Relaxed structures: SrWO4

Films of SrWO4 with (010) faces were cut to different thicknesses. Each has the bulk's composition, and bare surfaces. Indices refer to the conventional cell of the ordered crystal (P2/c). The in-plane lattice was held at the bulk's, and all atoms relaxed.

The (010) surface of SrWO4 (P2/c), 5.8 Å film, relaxed in PBEsol:
12
Lattice="5.3327 -0.0002 0 -0.4529 5.3497 0 0 0 17.9875" pbc="T T F"
O 2.277 1.849 6.619
O -0.063 3.5 6.619
Sr 4 0 7.483
W 1.107 2.675 7.653
O 0.247 1.386 8.594
O 1.967 3.964 8.594
O 2.913 1.386 9.393
O 4.633 3.964 9.393
W 3.773 2.675 10.334
Sr 1.333 0 10.505
O 4.943 1.849 11.369
O 2.603 3.5 11.369

The (010) surface of SrWO4 (P2/c), 11.6 Å film, relaxed in PBEsol:
24
Lattice="5.3327 -0.0002 0 -0.4529 5.3497 0 0 0 23.7705" pbc="T T F"
O 2.343 1.922 6.597
O -0.13 3.428 6.597
Sr 4 0 7.464
W 1.107 2.675 7.613
O 0.343 1.296 8.502
O 1.871 4.054 8.502
O 2.954 1.607 9.553
O 4.592 3.743 9.553
Sr 1.333 0 10.431
W 3.773 2.675 10.714
O 4.97 1.505 11.5
O 2.576 3.844 11.5
O 2.303 1.505 12.27
O -0.09 3.844 12.27
W 1.107 2.675 13.057
Sr 4 0 13.34
O 0.288 1.607 14.218
O 1.925 3.743 14.218
O 3.009 1.295 15.268
O 4.537 4.054 15.268
W 3.773 2.675 16.157
Sr 1.333 0 16.307
O 5.01 1.922 17.173
O 2.536 3.428 17.173

The (010) surface of SrWO4 (P2/c), 17.3 Å film, relaxed in PBEsol:
36
Lattice="5.3327 -0.0002 0 -0.4529 5.3497 0 0 0 29.5535" pbc="T T F"
O 2.366 1.927 6.577
O -0.152 3.422 6.577
Sr 4 0 7.526
W 1.107 2.675 7.57
O 0.38 1.31 8.5
O 1.834 4.04 8.5
O 3.055 1.55 9.619
O 4.491 3.799 9.619
Sr 1.333 0 10.435
W 3.773 2.675 10.798
O 5.082 1.529 11.516
O 2.464 3.82 11.516
O 2.438 1.532 12.275
O -0.225 3.818 12.275
W 1.107 2.675 12.971
Sr 4 0 13.401
O 0.452 1.503 14.134
O 1.762 3.847 14.134
O 3.118 1.503 15.419
O 4.428 3.847 15.419
Sr 1.333 0 16.153
W 3.773 2.675 16.582
O 5.105 1.531 17.279
O 2.441 3.818 17.279
O 2.416 1.529 18.037
O -0.203 3.82 18.037
W 1.107 2.675 18.755
Sr 4 0 19.119
O 0.389 1.55 19.935
O 1.825 3.8 19.935
O 3.046 1.31 21.054
O 4.5 4.039 21.054
Sr 1.333 0 22.028
W 3.773 2.675 21.984
O 5.032 1.927 22.977
O 2.514 3.422 22.977
